Relaxed structures: AuRe on amorphous SiO2

The learned potential PET-MAD made the oxide and the electrode by melting and quenching. DFT then relaxed the atoms toward forces of 0.1 eV/Å.

A periodic stack of oxide and electrode (Au39O68Re38Si34), relaxed in r2SCAN:
179
Lattice="10.5 0 0 0 10.5 0 0 0 25.5041" pbc="T T T"
Si 6.656 10.239 0.032
Si 6.532 5.036 0.337
Si 3.78 6.154 0.433
O 8.902 2.799 0.507
O 2.93 4.807 0.809
Si 3.985 0.456 0.935
O 5.294 5.881 0.877
Si 0.293 7.313 0.932
O 5.327 10.011 0.938
O 0.569 5.721 1.029
O 9.176 7.475 0.975
O 7.931 10.145 1.007
O 3.321 7.471 1.217
O 2.687 10.049 1.241
O 0.863 3.043 1.271
O 7.702 5.201 1.448
Si 1.513 4.526 1.536
Si 9.876 2.549 1.773
Si 8.341 6.564 2.024
Si 2.6 8.65 2.029
O 4.072 1.625 2.066
O 1.042 8.175 2.107
O 9.749 0.993 2.311
Si 8.258 0.288 2.45
O 7.304 1.574 2.659
O 7.162 7.434 2.691
O 9.402 3.546 2.953
O 9.477 6.271 3.126
O 1.622 4.575 3.153
O 5.597 3.436 3.391
O 3.401 8.985 3.419
Si 4.406 2.266 3.528
O 7.911 9.734 3.652
O 3.381 6.484 3.852
Si 6.705 2.328 3.952
Si 7.257 8.277 4.072
O 3.038 2.675 4.288
Si 4.083 7.895 4.419
O 5.445 1.36 4.472
Si 1.826 3.723 4.512
Si 9.383 3.559 4.569
O 5.683 8.181 4.602
Si 9.598 6.507 4.712
O 7.966 2.764 4.906
O 0.407 2.992 4.927
O 0.661 6.928 4.995
Si 2.237 6.472 5.088
O 8.384 7.564 5.053
O 9.286 5.009 5.287
O 2.204 4.906 5.588
O 3.134 7.702 5.798
Au 1.024 1.421 7.176
Au 3.319 10.136 7.293
Au 6.316 10.077 7.306
Au 9 0.226 7.613
Au 6.636 2.295 7.583
Au 6.821 5.087 7.8
Au 3.735 2.266 7.918
Au 3.938 4.955 8.048
Au 1.102 4.56 8.125
Au 4.234 7.686 8.387
Au 9.308 6.139 8.599
Au 7.007 7.72 8.601
Au 9.164 3.092 8.674
Au 1.393 7.167 8.835
Au 0.983 9.839 8.913
Au 4.813 0.052 9.55
Re 1.418 2.329 9.631
Au 7.61 1.033 9.936
Re 6.114 3.449 9.923
Au 8.947 9.098 10.097
Re 5.512 5.809 10.188
Re 0.054 4.319 10.701
Re 3.169 4.877 10.731
Re 3.183 8.403 10.712
Re 3.873 2.485 10.761
Re 10.333 0.868 10.994
Re 2.474 0.312 11.099
Re 6.533 8.281 11.26
Re 7.963 4.238 11.402
Au 9.192 6.778 11.494
Re 1.385 6.453 11.604
Re 0.729 9.015 11.708
Re 4.949 10.029 12.119
Re 6.352 2.02 12.182
Re 1.489 2.867 12.183
Re 7.707 10.335 12.368
Re 4.955 4.296 12.508
Re 6.738 6.175 12.55
Re 4.246 7.018 12.5
Re 9.194 2.284 12.806
Re 3.65 1.625 13.228
Re 10.329 4.788 13.247
Re 0.919 0.602 13.395
Re 2.869 9.272 13.361
Re 2.646 5.062 13.483
Re 7.45 3.962 13.944
Re 0.868 7.177 13.915
Au 6.558 8.369 14.123
Au 9.447 9.168 14.073
Re 7.502 1.23 14.465
Re 5.27 2.773 14.714
Re 1.376 2.941 14.733
Au 8.686 6.487 14.651
Re 5.157 5.501 14.771
Re 3.172 7.273 14.885
Au 5.005 10.45 14.929
Re 9.883 1.182 15.355
Re 9.432 3.563 15.441
Au 1.406 9.471 15.627
Re 0.978 5.304 15.678
Re 3.197 1.831 15.946
Re 3.333 4.301 16.085
Au 7.69 9.801 16.453
Au 7.066 4.635 16.602
Au 5.328 8.054 16.642
Au 7.785 1.969 17.249
Au 0.057 7.575 17.261
Au 7.874 7.211 17.352
Au 0.882 2.646 17.471
Au 5.13 2.84 17.646
Au 2.76 7.799 17.581
Au 5.187 0.119 17.711
Au 10.158 10.382 17.668
Au 9.605 4.964 17.783
Au 2.467 0.142 17.898
Au 4.776 5.673 17.894
Au 1.961 5.18 18.252
O 7.461 10.074 19.809
O 9.31 1.466 20.112
O 6.584 7.202 20.233
O 1.708 1.771 20.272
O 4.317 2.508 20.511
O 6.875 2.238 20.555
Si 6.981 8.728 20.648
Si 7.854 0.951 20.664
O 1.375 5.576 20.737
Si 0.182 1.823 20.89
O 5.763 4.691 20.953
Si 5.662 3.085 21.22
Si 2.983 2.044 21.28
O 0.017 3.341 21.512
Si 6.435 6.085 21.465
O 5.929 9.422 21.739
O 8.13 8.539 21.841
Si 1.259 4.329 21.868
O 3.1 7.216 21.92
O 0.281 0.634 21.961
Si 1.599 6.671 21.986
O 2.517 3.355 22.137
O 7.88 5.619 22.064
O 3.33 0.796 22.247
O 7.861 0.562 22.272
O 0.645 7.926 22.322
O 5.549 6.87 22.587
Si 7.257 9.608 22.743
O 5.491 2.799 22.828
O 1.29 5.449 23.067
Si 4.143 7.477 23.136
Si 0.233 0.43 23.538
O 7.883 2.856 23.594
Si 8.459 5.695 23.583
O 3.95 9.044 23.609
Si 3.228 0.011 23.661
Si 10.333 8.146 23.723
O 9.145 7.107 23.79
O 9.752 9.671 23.854
O 1.661 10.391 24.026
O 10.34 1.876 24.143
O 9.55 4.564 24.066
Si 6.397 2.596 24.154
O 6.928 9.245 24.274
Si 9.234 3.018 24.443
O 3.728 6.511 24.366
O 7.145 5.676 24.504
O 6.457 1.143 24.8
O 3.815 0.931 24.886
O 0.8 7.863 24.999
O 6.022 3.564 25.402

A periodic stack of oxide and electrode (Au39O68Re38Si34), relaxed in r2SCAN:
179
Lattice="10.5 0 0 0 10.5 0 0 0 27.2723" pbc="T T T"
O 6.601 7.475 0.038
O 5.061 5.319 0.308
Si 3.282 8.445 0.421
Si 4.943 3.768 0.747
O 9.13 3.908 0.803
O 6.461 3.215 0.857
Si 0.015 4.771 0.909
Si 5.622 6.661 1.022
O 1.357 3.888 1.139
O 6.93 9.954 1.057
O 4.373 7.646 1.306
O 2.591 9.55 1.354
Si 7.904 3.19 1.607
O 8.304 1.642 1.801
O 2.245 1.6 1.921
O 3.957 3.671 2.037
Si 7.732 0.197 2.245
Si 2.397 3.184 2.163
O 10.327 5.759 2.172
O 6.481 6.238 2.327
Si 2.33 0.108 2.528
O 8.96 9.728 2.615
O 7.629 3.932 3.027
O 0.961 10.209 3.254
O 6.736 0.412 3.491
Si 7.15 5.393 3.543
O 3.513 0.114 3.631
O 2.002 3.596 3.668
Si 10.077 6.295 3.674
O 10.44 7.852 3.7
Si 10.138 9.413 3.667
O 8.509 6.102 4.088
O 4.588 7.538 4.259
O 10.317 1.927 4.699
O 5.971 5.247 4.665
O 0.637 5.603 4.685
Si 1.865 4.588 4.932
Si 6.507 0.38 5.091
Si 4.687 6.133 5.13
O 9.652 9.885 5.142
Si 3.644 0.405 5.22
O 3.301 5.302 5.207
O 5.098 1.134 5.431
O 6.303 9.311 5.529
Si 4.939 8.427 5.624
Si 9.419 0.9 5.663
O 2.362 1.231 5.728
O 7.813 1.093 5.777
Si 0.982 2.062 5.898
O 3.736 9.46 5.974
O 1.421 3.599 6.155
O 5.021 7.023 6.503
O 10.429 1.276 6.931
Au 8.131 5.062 7.923
Au 9.482 7.565 8.073
Au 7.073 0.605 8.924
Au 2.646 3.041 9.046
Au 6.265 3.295 9.008
Au 0.251 4.785 9.04
Au 9.021 2.595 9.059
Au 5.643 6 9.172
Au 2.267 0.203 9.271
Au 4.181 8.351 9.296
Au 9.718 10.139 9.278
Au 1.393 8.081 9.358
Au 6.989 8.414 9.401
Au 2.926 5.826 9.745
Au 4.647 1.252 10.061
Re 8.609 6.313 10.246
Re 0.767 1.919 10.731
Re 4.363 3.699 11.21
Re 6.789 4.887 11.333
Re 0.324 6.373 11.35
Re 9.384 3.846 11.512
Re 1.702 4.099 11.541
Re 8.982 8.504 11.485
Re 9.162 1.081 11.62
Re 0.77 9.584 11.582
Au 6.631 10.128 11.586
Re 7.054 2.432 11.687
Au 3.747 9.607 11.698
Au 5.909 7.386 12.363
Au 3.166 6.342 12.516
Re 2.206 1.111 12.848
Re 4.89 1.797 12.873
Re 8.543 6.13 13.011
Re 0.22 2.539 13.396
Re 5.476 4.731 13.5
Re 0.507 5.173 13.549
Re 0.125 7.839 13.545
Re 3.037 3.553 13.58
Re 7.895 8.892 13.737
Re 10.084 10.42 13.728
Re 8.04 3.678 13.771
Re 7.334 0.958 13.911
Re 2.394 9.305 14.102
Re 5.252 9.657 14.081
Re 4.503 7.209 14.697
Re 3.715 1.1 15.039
Re 5.8 2.711 15.142
Re 1.991 6.762 15.081
Re 8.791 7.062 15.343
Re 9.268 1.889 15.438
Re 6.675 5.677 15.424
Re 1.21 0.748 15.552
Au 1.169 3.667 15.782
Au 3.794 4.729 15.902
Re 6.58 8.331 16.011
Re 0.586 8.776 15.971
Re 8.658 9.917 15.977
Re 5.966 0.362 16.189
Re 3.811 9.191 16.258
Au 8.735 4.165 16.7
Au 0.128 6.085 17.022
Au 3.06 2.161 17.517
Au 5.029 6.713 17.5
Au 6.043 3.948 17.556
Au 7.816 1.658 17.759
Au 0.118 2.017 17.859
Au 2.269 7.5 17.867
Au 7.879 6.586 18.007
Au 1.737 10.244 18.081
Au 9.6 8.808 18.236
Au 2.145 4.707 18.3
Au 6.881 9.471 18.475
Au 5.25 1.201 18.94
Au 4.195 9.176 19.107
Au 4.224 3.619 19.664
Au 6.378 5.369 19.895
Au 3.835 6.443 19.9
O 10.382 7.744 20.226
O 0.679 2.271 20.775
O 0.179 5.06 20.933
O 1.473 10.048 21.217
Si 10.196 6.532 21.381
Si 0.433 8.786 21.412
Si 0.063 3.57 21.588
Si 1.335 1.113 21.761
O 9.011 3.253 21.811
O 8.707 6.437 22.021
O 9.554 9.437 21.954
O 2.664 1.865 22.347
O 0.705 7.444 22.367
O 6.457 3.126 22.478
O 3.53 7.174 22.579
O 8.114 0.904 22.712
Si 7.948 2.494 22.742
O 6.347 7.587 22.709
O 0.279 0.97 23.001
O 0.881 3.663 22.999
O 3.303 4.566 23.014
Si 9.435 0.068 23.092
Si 7.645 6.738 23.216
Si 2.42 3.214 23.271
Si 4.881 7.704 23.39
O 7.014 5.402 23.848
Si 3.259 6.013 23.76
O 4.67 9.208 23.915
Si 6.595 3.869 23.961
O 7.971 3.027 24.311
O 8.406 7.514 24.401
O 4.615 6.543 24.556
O 9.401 9.942 24.557
O 2.774 2.777 24.782
O 2.022 6.038 24.801
O 5.324 3.56 24.87
O 4.646 0.977 25.17
Si 9.343 8.498 25.27
Si 4.23 2.5 25.43
O 0.307 7.876 25.44
Si 4.908 9.906 25.353
O 6.436 9.644 25.799
Si 1.218 6.701 26.058
O 3.932 9.243 26.447
O 8.727 8.775 26.735
O 0.279 5.611 26.814
O 4.138 2.828 26.989
O 2.225 7.36 27.133
Si 7.164 8.966 27.076

A periodic stack of oxide and electrode (Au39O68Re38Si34), relaxed in r2SCAN:
179
Lattice="10.5 0 0 0 10.5 0 0 0 28.1164" pbc="T T T"
O 5.296 2.245 0.075
O 8.234 9.114 0.746
Si 9.592 8.233 0.855
Si 6.756 9.672 1.019
O 3.203 1.008 1.063
O 0.092 9.27 1.541
Si 5.87 2.098 1.577
O 6.649 0.683 1.685
O 9.785 6.857 1.721
O 6.185 8.519 1.974
O 6.494 3.546 2.096
O 0.982 1.019 2.18
O 4.177 5.117 2.346
O 1.955 6.714 2.264
Si 2.546 1.373 2.525
O 4.576 2.366 2.634
Si 0.034 10.36 2.704
Si 0.426 6.345 2.775
Si 5.104 3.926 2.942
O 0.378 4.742 3.003
Si 3.325 6.331 3.06
O 9.069 0.453 3.166
O 2.154 2.816 3.231
O 4.332 7.553 3.362
Si 5.848 8.101 3.468
O 3.129 0.289 3.614
Si 0.83 3.483 3.924
O 0.645 9.683 4.031
O 9.96 2.655 4.193
O 0.089 7.024 4.202
O 6.848 7.022 4.203
O 6.019 9.451 4.358
Si 8.975 1.401 4.509
O 5.29 4.224 4.493
O 2.816 5.886 4.507
O 7.427 1.836 4.864
Si 3.404 0.304 5.213
O 4.542 1.485 5.346
O 1.406 3.887 5.401
Si 0.508 10.08 5.591
O 9.696 0.555 5.723
Si 2.281 5.175 5.834
Si 7.217 6.863 5.804
Si 10.428 7.138 5.8
O 1.928 0.344 5.94
Si 6.097 1.71 5.859
O 4.127 9.521 5.998
Si 5.779 9.457 5.974
Si 5.258 4.463 6.1
O 8.83 6.763 6.079
O 0.231 8.652 6.325
O 6.361 5.617 6.395
O 1.129 6.194 6.466
O 6.396 0.304 6.63
O 3.71 4.787 6.586
O 6.552 8.167 6.551
O 5.913 3.088 6.706
Au 10.029 3.004 8.258
Au 3.493 9.204 8.639
Au 0.524 0.528 8.937
Au 0.456 5.727 9.02
Au 8.252 0.981 9.184
Au 8.769 7.256 9.424
Au 6.527 3.088 9.534
Au 5.475 0.589 9.619
Au 6.318 8.566 9.556
Au 6.29 5.898 9.679
Au 2.857 6.697 9.919
Au 1.522 3.432 10.104
Au 0.786 8.571 10.127
Au 4.142 4.24 10.267
Au 8.857 4.344 10.338
Au 2.794 0.928 10.38
Au 8.749 9.555 11.118
Re 3.963 8.958 11.155
Au 9.961 1.759 11.37
Re 10.268 6.375 11.67
Re 7.324 1.494 11.988
Re 4.894 1.948 11.992
Re 6.755 4.363 12.04
Re 4.821 6.787 12.021
Re 7.564 7.17 12.076
Re 2.201 5.216 12.22
Re 6.181 9.638 12.204
Re 0.031 4.01 12.542
Re 0.79 10.181 12.479
Re 2.203 2.427 12.631
Re 2.159 7.862 12.639
Re 4.375 4.294 13.032
Re 3.307 10.499 13.089
Re 9.748 8.246 13.317
Re 9.006 0.31 13.632
Re 8.6 5.383 13.573
Re 6.736 3.138 14.148
Re 6.153 6.237 14.11
Re 4.753 8.546 14.18
Re 6.129 0.621 14.32
Re 0.662 6.189 14.264
Re 7.337 8.693 14.427
Re 4.002 2.233 14.526
Re 1.156 1.191 14.551
Re 1.918 3.928 14.63
Re 3.34 6.444 14.614
Au 9.392 2.889 14.751
Re 1.525 9.002 14.852
Re 4.883 4.445 15.546
Re 8.798 6.854 15.609
Re 3.558 10.466 15.681
Re 9.647 9.287 15.823
Re 8.098 0.741 15.988
Re 7.362 4.665 16.111
Re 5.759 7.198 16.369
Au 0.018 4.705 16.524
Re 5.895 9.697 16.501
Re 3.369 8.054 16.551
Au 5.728 2.115 16.776
Au 2.884 2.466 16.964
Au 2.725 5.291 17.007
Au 0.132 1.945 17.069
Au 0.621 7.366 17.07
Au 1.398 10.009 17.508
Au 7.838 8.171 17.934
Au 8.118 2.791 18.058
Au 5.522 5.132 18.283
Au 8.615 5.606 18.369
Au 9.258 10.485 18.425
Au 3.86 10.481 18.654
Au 6.569 0.298 18.842
Au 5.26 8.025 18.947
Au 2.69 7.146 19.028
Au 0.029 3.8 19.227
Au 4.823 2.575 19.349
Au 1.863 1.726 19.385
Au 2.727 4.361 19.538
O 9.592 9.455 20.715
O 1.971 8.79 21.35
O 7.547 7.918 21.558
Si 0.51 9.436 21.621
O 0.792 0.517 21.789
O 4.792 8.531 21.857
O 3.148 6.557 22.004
Si 8.695 8.968 22.039
O 5.716 6.059 22.223
Si 3.212 8.163 22.203
Si 6.118 7.637 22.315
O 1.405 2.879 22.678
O 10.157 8.638 22.804
O 3.713 4.202 22.868
Si 4.257 5.713 22.857
Si 0.926 1.405 23.109
O 7.923 9.942 23.11
Si 2.281 3.898 23.579
O 2.952 8.465 23.783
O 1.442 5.252 23.925
O 6.405 8.012 23.871
O 10.111 1.323 24.113
O 1.87 0.643 24.235
O 4.292 6.311 24.379
Si 7.234 9.278 24.451
O 2.587 3.187 24.989
Si 3.492 7.57 25.043
O 10.345 6.932 25.19
O 6.19 10.235 25.241
Si 0.595 0.671 25.29
Si 1.093 5.909 25.384
O 8.372 8.719 25.454
O 0.237 9.696 25.817
O 2.299 6.879 25.893
Si 9.865 8.312 25.924
O 4.328 8.526 26.03
O 0.792 1.826 26.424
Si 1.735 3.173 26.363
O 0.946 4.615 26.409
Si 5.09 9.903 26.407
O 4.006 0.6 26.65
O 2.849 2.957 27.508
O 9.953 7.858 27.464
Si 3.804 1.69 27.846
O 5.903 9.691 27.78
